Relaxed structures from a DFT study of H at the coincidence interface of Cu(111) with two sheets of graphene

They can include metastable forms and reference structures, such as a clean host or a free molecule. Learned potentials proposed many of the starting structures, and made any amorphous part.

A periodic cell (C52Cu84H), relaxed in r2SCAN+rVV10 with the first 38 atoms held:
137
Lattice="7.5521 4.3602 0 -7.5521 4.3602 0 0 0 22.0995" pbc="T T T"
C -0.976 0.972 15.995
C 1.734 1.643 15.992
C 3.09 1.979 15.993
C -0.589 2.314 15.988
C 0.766 2.649 15.987
C -2.912 2.985 15.992
C -1.557 3.321 15.987
C 3.477 3.32 15.992
C -5.236 3.655 15.992
C 4.833 3.656 15.995
C -3.881 3.991 15.993
C 1.154 3.991 15.98
C 2.509 4.326 15.987
C -6.204 4.662 15.993
C -1.17 4.662 15.98
C 0.186 4.997 15.978
C 5.22 4.997 15.995
C -3.493 5.333 15.992
C -2.138 5.668 15.987
C 2.897 5.668 15.988
C 4.252 6.003 15.995
C 0.573 6.339 15.98
C 1.929 6.674 15.987
C -1.75 7.01 15.988
C -0.395 7.345 15.987
C -0.008 8.686 15.992
Cu -1.072 1.363 19.25
Cu 5.219 3.543 19.25
Cu 3.962 5.725 19.25
Cu 1.446 1.365 19.251
Cu -4.851 3.544 19.251
Cu -2.331 3.541 19.253
Cu 0.188 3.544 19.256
Cu 2.705 3.545 19.253
Cu -3.59 5.722 19.251
Cu -1.074 5.722 19.256
Cu 1.443 5.726 19.256
Cu 0.183 7.905 19.253
Cu -2.326 2.097 1.226
Cu 0.193 2.097 1.225
Cu 2.712 2.097 1.227
Cu -6.1 4.277 1.228
Cu -3.585 4.278 1.228
Cu -1.067 4.278 1.228
Cu 1.453 4.278 1.228
Cu 3.971 4.278 1.226
Cu 6.486 4.276 1.226
Cu -2.323 6.456 1.228
Cu 0.193 6.455 1.229
Cu 2.71 6.458 1.228
Cu -1.065 1.372 3.273
Cu 1.454 1.372 3.274
Cu -4.841 3.551 3.282
Cu -2.327 3.554 3.274
Cu 0.195 3.553 3.275
Cu 2.715 3.554 3.275
Cu 5.229 3.551 3.28
Cu -3.58 5.733 3.282
Cu -1.065 5.733 3.283
Cu 1.454 5.733 3.282
Cu 3.969 5.732 3.28
Cu 0.194 7.909 3.274
Cu 0.195 0.641 5.316
Cu -3.581 2.827 5.333
Cu -1.069 2.83 5.316
Cu 1.459 2.83 5.317
Cu 3.97 2.827 5.334
Cu -4.84 5.007 5.33
Cu -2.323 5.005 5.335
Cu 0.195 5.006 5.331
Cu 2.712 5.005 5.335
Cu 5.229 5.007 5.328
Cu -1.063 7.187 5.334
Cu 1.452 7.188 5.334
Cu 0.201 2.105 7.325
Cu -2.309 2.105 7.379
Cu 2.711 2.105 7.381
Cu -6.097 4.291 7.383
Cu -3.579 4.285 7.377
Cu -1.054 4.278 7.384
Cu 1.456 4.277 7.382
Cu 3.979 4.285 7.373
Cu 6.499 4.292 7.379
Cu -2.316 6.463 7.372
Cu 0.2 6.462 7.377
Cu 2.717 6.466 7.371
Cu -1.057 1.382 9.42
Cu 1.463 1.382 9.424
Cu -4.841 3.559 9.409
Cu -2.338 3.571 9.407
Cu 0.204 3.561 9.426
Cu 2.743 3.57 9.404
Cu 5.245 3.56 9.402
Cu -3.576 5.742 9.408
Cu -1.059 5.735 9.41
Cu 1.463 5.734 9.407
Cu 3.98 5.743 9.401
Cu 0.203 7.898 9.406
H 0.207 2.112 10.313
C 1.709 1.668 12.738
C -1.969 2.004 12.741
C -4.293 2.675 12.693
C -2.937 3.01 12.71
C 2.097 3.01 12.717
C 3.452 3.346 12.697
C -5.261 3.681 12.698
C -0.227 3.68 12.736
C 1.128 4.016 12.714
C 6.163 4.016 12.719
C -2.55 4.352 12.699
C 7.519 4.352 12.737
C -1.195 4.687 12.705
C 3.84 4.688 12.7
C -4.875 5.023 12.707
C 5.195 5.023 12.722
C -3.519 5.358 12.69
C 1.516 5.358 12.69
C 2.872 5.694 12.693
C -0.808 6.028 12.69
C 0.548 6.364 12.69
C -3.132 6.7 12.691
C -1.776 7.035 12.694
C 0.935 7.706 12.704
C 0.354 1.333 12.771
C -0.614 2.339 12.772
Cu 0.187 0.639 21.282
Cu -3.591 2.819 21.281
Cu -1.073 2.819 21.283
Cu 1.448 2.819 21.284
Cu 3.964 2.819 21.282
Cu -4.849 4.999 21.282
Cu -2.332 4.998 21.283
Cu 0.186 4.998 21.285
Cu 2.705 5 21.283
Cu 5.223 5 21.28
Cu -1.072 7.179 21.283
Cu 1.444 7.18 21.283

A periodic cell (C52Cu84H), relaxed in r2SCAN+rVV10 with the first 38 atoms held:
137
Lattice="7.5521 4.3602 0 -7.5521 4.3602 0 0 0 22.0995" pbc="T T T"
C -0.976 0.972 15.995
C 1.734 1.643 15.992
C 3.09 1.979 15.993
C -0.589 2.314 15.988
C 0.766 2.649 15.987
C -2.912 2.985 15.992
C -1.557 3.321 15.987
C 3.477 3.32 15.992
C -5.236 3.655 15.992
C 4.833 3.656 15.995
C -3.881 3.991 15.993
C 1.154 3.991 15.98
C 2.509 4.326 15.987
C -6.204 4.662 15.993
C -1.17 4.662 15.98
C 0.186 4.997 15.978
C 5.22 4.997 15.995
C -3.493 5.333 15.992
C -2.138 5.668 15.987
C 2.897 5.668 15.988
C 4.252 6.003 15.995
C 0.573 6.339 15.98
C 1.929 6.674 15.987
C -1.75 7.01 15.988
C -0.395 7.345 15.987
C -0.008 8.686 15.992
Cu -1.072 1.363 19.25
Cu 5.219 3.543 19.25
Cu 3.962 5.725 19.25
Cu 1.446 1.365 19.251
Cu -4.851 3.544 19.251
Cu -2.331 3.541 19.253
Cu 0.188 3.544 19.256
Cu 2.705 3.545 19.253
Cu -3.59 5.722 19.251
Cu -1.074 5.722 19.256
Cu 1.443 5.726 19.256
Cu 0.183 7.905 19.253
Cu -2.327 2.095 1.226
Cu 0.192 2.094 1.228
Cu 2.711 2.092 1.227
Cu -6.103 4.275 1.227
Cu -3.587 4.271 1.227
Cu -1.067 4.272 1.228
Cu 1.451 4.276 1.228
Cu 3.966 4.272 1.226
Cu 6.486 4.273 1.226
Cu -2.326 6.452 1.229
Cu 0.188 6.453 1.228
Cu 2.707 6.454 1.229
Cu -1.067 1.367 3.272
Cu 1.453 1.369 3.279
Cu -4.848 3.548 3.28
Cu -2.327 3.548 3.279
Cu 0.195 3.548 3.28
Cu 2.707 3.545 3.279
Cu 5.226 3.546 3.272
Cu -3.585 5.722 3.28
Cu -1.068 5.722 3.281
Cu 1.446 5.729 3.28
Cu 3.966 5.727 3.272
Cu 0.192 7.906 3.28
Cu 0.193 0.642 5.322
Cu -3.591 2.82 5.322
Cu -1.064 2.82 5.322
Cu 1.448 2.818 5.342
Cu 3.967 2.815 5.321
Cu -4.845 4.999 5.337
Cu -2.327 5 5.341
Cu 0.19 5 5.337
Cu 2.704 5.002 5.321
Cu 5.225 4.999 5.316
Cu -1.07 7.175 5.322
Cu 1.449 7.179 5.341
Cu 3.968 4.273 7.35
Cu -2.323 2.098 7.352
Cu 0.185 2.09 7.391
Cu 2.717 2.096 7.376
Cu -6.101 4.279 7.377
Cu -3.583 4.271 7.377
Cu -1.062 4.272 7.377
Cu 1.457 4.279 7.376
Cu 6.491 4.274 7.352
Cu 2.722 6.45 7.391
Cu -2.322 6.466 7.391
Cu 0.191 6.456 7.378
Cu -1.056 1.375 9.423
Cu 1.455 1.367 9.409
Cu 2.699 3.538 9.398
Cu 5.232 3.541 9.421
Cu -4.838 3.55 9.412
Cu -2.324 3.566 9.398
Cu 0.192 3.551 9.409
Cu -3.583 5.729 9.411
Cu -1.059 5.731 9.412
Cu 1.454 5.725 9.411
Cu 3.964 5.731 9.42
Cu 0.212 7.901 9.399
H 5.231 5.002 10.295
C 0.325 1.346 12.712
C 1.68 1.682 12.687
C -0.644 2.352 12.725
C -4.322 2.688 12.711
C -2.966 3.023 12.725
C 2.068 3.024 12.694
C 3.423 3.36 12.722
C -5.29 3.694 12.688
C -0.256 3.694 12.694
C 1.099 4.03 12.69
C -2.579 4.365 12.696
C 7.489 4.365 12.727
C -1.224 4.701 12.692
C -4.903 5.036 12.685
C -3.548 5.372 12.688
C 1.487 5.372 12.692
C 2.843 5.707 12.723
C -0.837 6.043 12.695
C 0.519 6.378 12.692
C -3.161 6.713 12.71
C -1.805 7.049 12.725
C 0.905 7.719 12.697
C -1.999 2.017 12.763
C 6.134 4.03 12.764
C 3.811 4.701 12.76
C 5.166 5.036 12.791
Cu 0.185 0.639 21.281
Cu -3.592 2.816 21.281
Cu -1.072 2.816 21.282
Cu 1.447 2.818 21.285
Cu 3.963 2.817 21.281
Cu -4.849 4.997 21.281
Cu -2.333 4.995 21.284
Cu 0.186 4.997 21.285
Cu 2.704 4.998 21.282
Cu 5.221 4.997 21.282
Cu -1.075 7.177 21.282
Cu 1.443 7.178 21.284

A periodic cell (C52Cu83H), relaxed in r2SCAN+rVV10 with the first 38 atoms held:
136
Lattice="7.5521 4.3602 0 -7.5521 4.3602 0 0 0 22.0995" pbc="T T T"
C -0.976 0.972 15.995
C 1.734 1.643 15.992
C 3.09 1.979 15.993
C -0.589 2.314 15.988
C 0.766 2.649 15.987
C -2.912 2.985 15.992
C -1.557 3.321 15.987
C 3.477 3.32 15.992
C -5.236 3.655 15.992
C 4.833 3.656 15.995
C -3.881 3.991 15.993
C 1.154 3.991 15.98
C 2.509 4.326 15.987
C -6.204 4.662 15.993
C -1.17 4.662 15.98
C 0.186 4.997 15.978
C 5.22 4.997 15.995
C -3.493 5.333 15.992
C -2.138 5.668 15.987
C 2.897 5.668 15.988
C 4.252 6.003 15.995
C 0.573 6.339 15.98
C 1.929 6.674 15.987
C -1.75 7.01 15.988
C -0.395 7.345 15.987
C -0.008 8.686 15.992
Cu -1.072 1.363 19.25
Cu 5.219 3.543 19.25
Cu 3.962 5.725 19.25
Cu 1.446 1.365 19.251
Cu -4.851 3.544 19.251
Cu -2.331 3.541 19.253
Cu 0.188 3.544 19.256
Cu 2.705 3.545 19.253
Cu -3.59 5.722 19.251
Cu -1.074 5.722 19.256
Cu 1.443 5.726 19.256
Cu 0.183 7.905 19.253
Cu -2.326 2.088 1.232
Cu 0.191 2.088 1.237
Cu 2.707 2.087 1.232
Cu -6.102 4.27 1.23
Cu -3.584 4.269 1.23
Cu -1.069 4.267 1.235
Cu 1.45 4.267 1.235
Cu 3.965 4.269 1.229
Cu 6.482 4.269 1.229
Cu -2.327 6.448 1.233
Cu 2.707 6.449 1.232
Cu 0.19 6.45 1.231
Cu -1.071 1.358 3.29
Cu 1.451 1.357 3.291
Cu -4.841 3.542 3.28
Cu -2.327 3.537 3.288
Cu 0.19 3.537 3.288
Cu 2.708 3.537 3.288
Cu 5.221 3.542 3.281
Cu -3.586 5.718 3.284
Cu -1.068 5.72 3.283
Cu 1.448 5.72 3.282
Cu 3.966 5.718 3.284
Cu 0.19 7.903 3.279
Cu 0.19 0.635 5.344
Cu -3.588 2.806 5.343
Cu -1.065 2.808 5.341
Cu 1.448 2.808 5.343
Cu 3.969 2.805 5.344
Cu -4.839 4.99 5.345
Cu -2.322 4.99 5.332
Cu 0.192 4.989 5.336
Cu 2.704 4.991 5.333
Cu 5.219 4.989 5.344
Cu -1.071 7.176 5.323
Cu 1.453 7.178 5.322
Cu 0.194 6.446 7.346
Cu -2.312 2.088 7.382
Cu 0.195 2.11 7.426
Cu 2.701 2.088 7.386
Cu -6.099 4.263 7.38
Cu -3.569 4.266 7.377
Cu -1.048 4.251 7.393
Cu 1.438 4.251 7.395
Cu 3.957 4.264 7.376
Cu 6.487 4.262 7.378
Cu -2.306 6.435 7.391
Cu 2.696 6.437 7.39
Cu -1.081 1.343 9.394
Cu 1.468 1.344 9.399
Cu -4.837 3.536 9.415
Cu -2.337 3.529 9.39
Cu 2.723 3.528 9.394
Cu 5.226 3.536 9.412
Cu -3.571 5.715 9.41
Cu -1.053 5.715 9.412
Cu 1.443 5.716 9.412
Cu 3.959 5.714 9.404
Cu 0.195 7.919 9.399
H 0.196 5.118 10.255
C 0.021 0.041 12.684
C 0.409 1.383 12.662
C 1.764 1.719 12.658
C -1.915 2.054 12.679
C -0.559 2.39 12.67
C -4.239 2.725 12.688
C -2.883 3.061 12.682
C 2.151 3.061 12.668
C 3.507 3.396 12.68
C -5.207 3.731 12.681
C -0.172 3.731 12.69
C 1.183 4.067 12.691
C 6.218 4.066 12.696
C -2.495 4.402 12.687
C -1.14 4.738 12.705
C 3.894 4.738 12.691
C -4.82 5.072 12.667
C 5.25 5.073 12.688
C -3.464 5.408 12.678
C 1.57 5.409 12.71
C 2.926 5.744 12.697
C -0.753 6.079 12.721
C 0.602 6.414 12.724
C -3.077 6.75 12.685
C -1.721 7.085 12.706
C 0.989 7.755 12.698
Cu 0.185 0.635 21.284
Cu -3.591 2.814 21.284
Cu -1.073 2.814 21.285
Cu 1.444 2.814 21.286
Cu 3.961 2.813 21.284
Cu -4.848 4.995 21.283
Cu -2.331 4.994 21.285
Cu 0.185 4.994 21.29
Cu 2.701 4.996 21.284
Cu 5.219 4.995 21.281
Cu -1.075 7.175 21.284
Cu 1.444 7.176 21.285

A periodic cell (C52Cu84H), relaxed in r2SCAN+rVV10 with the first 38 atoms held:
137
Lattice="7.5521 4.3602 0 -7.5521 4.3602 0 0 0 22.0995" pbc="T T T"
C -0.976 0.972 15.995
C 1.734 1.643 15.992
C 3.09 1.979 15.993
C -0.589 2.314 15.988
C 0.766 2.649 15.987
C -2.912 2.985 15.992
C -1.557 3.321 15.987
C 3.477 3.32 15.992
C -5.236 3.655 15.992
C 4.833 3.656 15.995
C -3.881 3.991 15.993
C 1.154 3.991 15.98
C 2.509 4.326 15.987
C -6.204 4.662 15.993
C -1.17 4.662 15.98
C 0.186 4.997 15.978
C 5.22 4.997 15.995
C -3.493 5.333 15.992
C -2.138 5.668 15.987
C 2.897 5.668 15.988
C 4.252 6.003 15.995
C 0.573 6.339 15.98
C 1.929 6.674 15.987
C -1.75 7.01 15.988
C -0.395 7.345 15.987
C -0.008 8.686 15.992
Cu -1.072 1.363 19.25
Cu 5.219 3.543 19.25
Cu 3.962 5.725 19.25
Cu 1.446 1.365 19.251
Cu -4.851 3.544 19.251
Cu -2.331 3.541 19.253
Cu 0.188 3.544 19.256
Cu 2.705 3.545 19.253
Cu -3.59 5.722 19.251
Cu -1.074 5.722 19.256
Cu 1.443 5.726 19.256
Cu 0.183 7.905 19.253
Cu -2.328 2.095 1.228
Cu 0.192 2.095 1.229
Cu 2.71 2.095 1.229
Cu -6.102 4.275 1.229
Cu -3.585 4.273 1.229
Cu -1.068 4.272 1.23
Cu 1.449 4.275 1.23
Cu 3.966 4.274 1.228
Cu 6.484 4.275 1.225
Cu -2.327 6.453 1.229
Cu 0.191 6.453 1.23
Cu 2.706 6.455 1.229
Cu -1.068 1.369 3.276
Cu 1.452 1.37 3.277
Cu -4.844 3.549 3.284
Cu -2.328 3.548 3.284
Cu 0.192 3.548 3.284
Cu 2.708 3.548 3.283
Cu 5.224 3.547 3.275
Cu -3.586 5.727 3.283
Cu -1.068 5.724 3.277
Cu 1.449 5.727 3.284
Cu 3.963 5.73 3.276
Cu 0.191 7.908 3.277
Cu 0.195 0.644 5.319
Cu -3.587 2.82 5.336
Cu -1.069 2.821 5.333
Cu 1.449 2.82 5.338
Cu 3.966 2.821 5.332
Cu -4.847 5.002 5.338
Cu -2.327 5.001 5.337
Cu 0.189 5.002 5.338
Cu 2.707 5.002 5.336
Cu 5.219 5.004 5.318
Cu -1.069 7.175 5.319
Cu 1.447 7.182 5.333
Cu 6.488 4.278 7.328
Cu -2.32 2.092 7.384
Cu 0.192 2.092 7.386
Cu 2.715 2.099 7.379
Cu -6.107 4.279 7.386
Cu -3.582 4.277 7.375
Cu -1.065 4.275 7.381
Cu 1.453 4.279 7.376
Cu 3.978 4.277 7.383
Cu -2.319 6.463 7.385
Cu 0.191 6.464 7.387
Cu 2.708 6.459 7.379
Cu -1.064 1.376 9.426
Cu 1.475 1.385 9.412
Cu -2.328 3.548 9.411
Cu 0.197 3.549 9.412
Cu -4.845 3.555 9.411
Cu 2.717 3.554 9.41
Cu 5.231 3.551 9.426
Cu -3.576 5.731 9.412
Cu -1.064 5.709 9.413
Cu 1.448 5.731 9.414
Cu 3.949 5.742 9.407
Cu 0.196 7.913 9.428
H 6.489 4.284 10.312
C 0.32 1.332 12.736
C 1.675 1.668 12.703
C -2.004 2.003 12.731
C -0.648 2.339 12.72
C -4.327 2.675 12.699
C -2.971 3.01 12.702
C 2.063 3.01 12.692
C 3.418 3.346 12.71
C -5.296 3.681 12.702
C -0.261 3.681 12.691
C 1.094 4.017 12.688
C -2.584 4.352 12.692
C -1.229 4.688 12.693
C 3.806 4.688 12.726
C -4.908 5.023 12.697
C -3.553 5.359 12.693
C 1.482 5.359 12.689
C 2.838 5.694 12.702
C -0.842 6.029 12.714
C 0.513 6.365 12.709
C -3.166 6.7 12.716
C -1.81 7.036 12.748
C 0.9 7.707 12.729
C 6.129 4.016 12.787
C 7.484 4.351 12.771
C 5.161 5.022 12.763
Cu 0.187 0.639 21.283
Cu -3.592 2.817 21.282
Cu -1.074 2.816 21.283
Cu 1.446 2.818 21.284
Cu 3.963 2.817 21.282
Cu -4.848 4.998 21.283
Cu -2.332 4.996 21.284
Cu 0.185 4.997 21.286
Cu 2.703 4.998 21.283
Cu 5.22 4.998 21.281
Cu -1.074 7.177 21.284
Cu 1.443 7.179 21.284

A periodic cell (C52Cu84H), relaxed in r2SCAN+rVV10 with the first 38 atoms held:
137
Lattice="7.5521 4.3602 0 -7.5521 4.3602 0 0 0 22.0995" pbc="T T T"
C -0.976 0.972 15.995
C 1.734 1.643 15.992
C 3.09 1.979 15.993
C -0.589 2.314 15.988
C 0.766 2.649 15.987
C -2.912 2.985 15.992
C -1.557 3.321 15.987
C 3.477 3.32 15.992
C -5.236 3.655 15.992
C 4.833 3.656 15.995
C -3.881 3.991 15.993
C 1.154 3.991 15.98
C 2.509 4.326 15.987
C -6.204 4.662 15.993
C -1.17 4.662 15.98
C 0.186 4.997 15.978
C 5.22 4.997 15.995
C -3.493 5.333 15.992
C -2.138 5.668 15.987
C 2.897 5.668 15.988
C 4.252 6.003 15.995
C 0.573 6.339 15.98
C 1.929 6.674 15.987
C -1.75 7.01 15.988
C -0.395 7.345 15.987
C -0.008 8.686 15.992
Cu -1.072 1.363 19.25
Cu 5.219 3.543 19.25
Cu 3.962 5.725 19.25
Cu 1.446 1.365 19.251
Cu -4.851 3.544 19.251
Cu -2.331 3.541 19.253
Cu 0.188 3.544 19.256
Cu 2.705 3.545 19.253
Cu -3.59 5.722 19.251
Cu -1.074 5.722 19.256
Cu 1.443 5.726 19.256
Cu 0.183 7.905 19.253
Cu -2.328 2.09 1.228
Cu 0.191 2.09 1.229
Cu 2.707 2.092 1.229
Cu -6.103 4.273 1.229
Cu -3.587 4.271 1.228
Cu -1.069 4.271 1.227
Cu 1.451 4.271 1.229
Cu 3.968 4.27 1.228
Cu 6.484 4.27 1.228
Cu -2.328 6.452 1.229
Cu 0.191 6.453 1.229
Cu 2.709 6.452 1.229
Cu -1.068 1.36 3.276
Cu 1.449 1.363 3.284
Cu -4.846 3.544 3.283
Cu -2.328 3.542 3.275
Cu 0.191 3.543 3.277
Cu 2.709 3.544 3.283
Cu 5.225 3.544 3.283
Cu -3.589 5.725 3.276
Cu -1.069 5.724 3.277
Cu 1.452 5.725 3.277
Cu 3.966 5.723 3.282
Cu 0.191 7.904 3.283
Cu 0.188 0.636 5.336
Cu -3.588 2.815 5.332
Cu -1.07 2.809 5.319
Cu 1.448 2.816 5.333
Cu 3.965 2.813 5.336
Cu -4.845 4.996 5.337
Cu -2.334 4.997 5.319
Cu 0.195 4.998 5.32
Cu 2.705 4.996 5.337
Cu 5.225 4.995 5.335
Cu -1.069 7.174 5.332
Cu 1.447 7.174 5.338
Cu -1.066 4.27 7.329
Cu -2.32 2.097 7.382
Cu 0.191 2.096 7.384
Cu 2.709 2.091 7.38
Cu -6.1 4.271 7.376
Cu -3.575 4.27 7.386
Cu 1.446 4.271 7.386
Cu 3.971 4.269 7.373
Cu 6.487 4.267 7.377
Cu -2.32 6.443 7.385
Cu 0.19 6.443 7.386
Cu 2.712 6.452 7.379
Cu -1.065 1.341 9.406
Cu 1.447 1.364 9.414
Cu -4.84 3.547 9.412
Cu -2.327 3.54 9.43
Cu 0.195 3.543 9.426
Cu 2.71 3.545 9.41
Cu 5.228 3.537 9.409
Cu -3.601 5.733 9.413
Cu -1.064 5.724 9.428
Cu 1.473 5.734 9.412
Cu 3.974 5.721 9.405
Cu 0.197 7.9 9.411
H -1.066 4.265 10.309
C 0.322 1.361 12.71
C 1.678 1.696 12.699
C -2.001 2.032 12.726
C -0.645 2.367 12.74
C -4.325 2.703 12.699
C -2.969 3.038 12.726
C 2.065 3.038 12.704
C 3.42 3.373 12.696
C -5.293 3.708 12.692
C 1.096 4.044 12.729
C 6.131 4.043 12.706
C 7.487 4.379 12.7
C 3.808 4.715 12.699
C -4.906 5.05 12.695
C 5.163 5.05 12.706
C -3.55 5.385 12.716
C 1.484 5.385 12.709
C 2.84 5.721 12.696
C -0.84 6.055 12.742
C 0.515 6.391 12.713
C -3.164 6.727 12.709
C -1.808 7.062 12.718
C 0.903 7.733 12.693
C -0.258 3.708 12.766
C -2.582 4.38 12.75
C -1.227 4.715 12.777
Cu 0.185 0.636 21.282
Cu -3.591 2.816 21.282
Cu -1.073 2.815 21.284
Cu 1.444 2.816 21.284
Cu 3.961 2.815 21.282
Cu -4.85 4.996 21.282
Cu -2.333 4.996 21.284
Cu 0.186 4.997 21.287
Cu 2.704 4.997 21.283
Cu 5.22 4.995 21.28
Cu -1.074 7.176 21.283
Cu 1.444 7.178 21.284

A periodic cell (C52Cu84H), relaxed in r2SCAN+rVV10 with the first 38 atoms held:
137
Lattice="7.5521 4.3602 0 -7.5521 4.3602 0 0 0 22.0995" pbc="T T T"
C -0.976 0.972 15.995
C 1.734 1.643 15.992
C 3.09 1.979 15.993
C -0.589 2.314 15.988
C 0.766 2.649 15.987
C -2.912 2.985 15.992
C -1.557 3.321 15.987
C 3.477 3.32 15.992
C -5.236 3.655 15.992
C 4.833 3.656 15.995
C -3.881 3.991 15.993
C 1.154 3.991 15.98
C 2.509 4.326 15.987
C -6.204 4.662 15.993
C -1.17 4.662 15.98
C 0.186 4.997 15.978
C 5.22 4.997 15.995
C -3.493 5.333 15.992
C -2.138 5.668 15.987
C 2.897 5.668 15.988
C 4.252 6.003 15.995
C 0.573 6.339 15.98
C 1.929 6.674 15.987
C -1.75 7.01 15.988
C -0.395 7.345 15.987
C -0.008 8.686 15.992
Cu -1.072 1.363 19.25
Cu 5.219 3.543 19.25
Cu 3.962 5.725 19.25
Cu 1.446 1.365 19.251
Cu -4.851 3.544 19.251
Cu -2.331 3.541 19.253
Cu 0.188 3.544 19.256
Cu 2.705 3.545 19.253
Cu -3.59 5.722 19.251
Cu -1.074 5.722 19.256
Cu 1.443 5.726 19.256
Cu 0.183 7.905 19.253
Cu -2.327 2.092 1.226
Cu 0.19 2.095 1.227
Cu 2.706 2.092 1.227
Cu -6.105 4.275 1.229
Cu -3.587 4.275 1.227
Cu -1.068 4.274 1.229
Cu 1.451 4.273 1.228
Cu 3.966 4.272 1.228
Cu 6.481 4.273 1.226
Cu -2.326 6.452 1.227
Cu 0.19 6.457 1.228
Cu 2.706 6.453 1.227
Cu -1.068 1.366 3.279
Cu 1.445 1.369 3.28
Cu -4.847 3.547 3.273
Cu -2.327 3.547 3.273
Cu 0.193 3.549 3.28
Cu 2.708 3.543 3.28
Cu 5.224 3.543 3.28
Cu -3.587 5.728 3.28
Cu -1.066 5.728 3.28
Cu 1.446 5.726 3.28
Cu 3.965 5.726 3.273
Cu 0.186 7.91 3.28
Cu 0.189 0.639 5.341
Cu -3.588 2.82 5.317
Cu -1.067 2.823 5.322
Cu 1.448 2.819 5.337
Cu 3.964 2.82 5.341
Cu -4.851 5 5.322
Cu -2.325 5 5.322
Cu 0.187 4.999 5.343
Cu 2.706 4.996 5.322
Cu 5.221 4.996 5.321
Cu -1.071 7.18 5.337
Cu 1.443 7.182 5.322
Cu -2.323 2.094 7.352
Cu 0.191 2.099 7.376
Cu 2.709 2.092 7.377
Cu -6.09 4.271 7.392
Cu -3.584 4.278 7.354
Cu -1.077 4.269 7.392
Cu 1.456 4.277 7.377
Cu 3.969 4.287 7.39
Cu 6.483 4.276 7.374
Cu -2.323 6.451 7.376
Cu 0.196 6.459 7.377
Cu 2.706 6.454 7.353
Cu -1.051 1.362 9.395
Cu 1.455 1.373 9.412
Cu 0.192 3.547 9.41
Cu 2.709 3.549 9.41
Cu 5.234 3.55 9.407
Cu -4.849 3.553 9.425
Cu -2.319 3.553 9.425
Cu -3.582 5.746 9.402
Cu -1.067 5.731 9.41
Cu 1.436 5.719 9.4
Cu 3.969 5.72 9.422
Cu 0.194 7.908 9.409
H -3.584 2.82 10.298
C 0.341 1.35 12.698
C 1.697 1.686 12.689
C -1.982 2.022 12.75
C -0.627 2.357 12.715
C 2.084 3.028 12.688
C 3.439 3.364 12.695
C -5.274 3.698 12.734
C -0.239 3.698 12.7
C 1.116 4.034 12.69
C 6.15 4.034 12.702
C -2.563 4.369 12.737
C 7.506 4.369 12.699
C -1.208 4.705 12.707
C 3.827 4.706 12.722
C -4.887 5.04 12.71
C 5.183 5.041 12.728
C -3.531 5.375 12.711
C 1.504 5.376 12.705
C 2.859 5.712 12.741
C -0.821 6.046 12.69
C 0.535 6.382 12.698
C -3.145 6.717 12.693
C -1.789 7.053 12.693
C 0.923 7.723 12.706
C -4.306 2.693 12.773
C -2.95 3.028 12.776
Cu 0.184 0.638 21.283
Cu -3.592 2.817 21.284
Cu -1.074 2.818 21.282
Cu 1.445 2.817 21.283
Cu 3.961 2.815 21.283
Cu -4.85 4.996 21.282
Cu -2.332 4.995 21.283
Cu 0.186 4.998 21.287
Cu 2.704 4.998 21.282
Cu 5.219 4.997 21.28
Cu -1.074 7.177 21.282
Cu 1.444 7.179 21.283
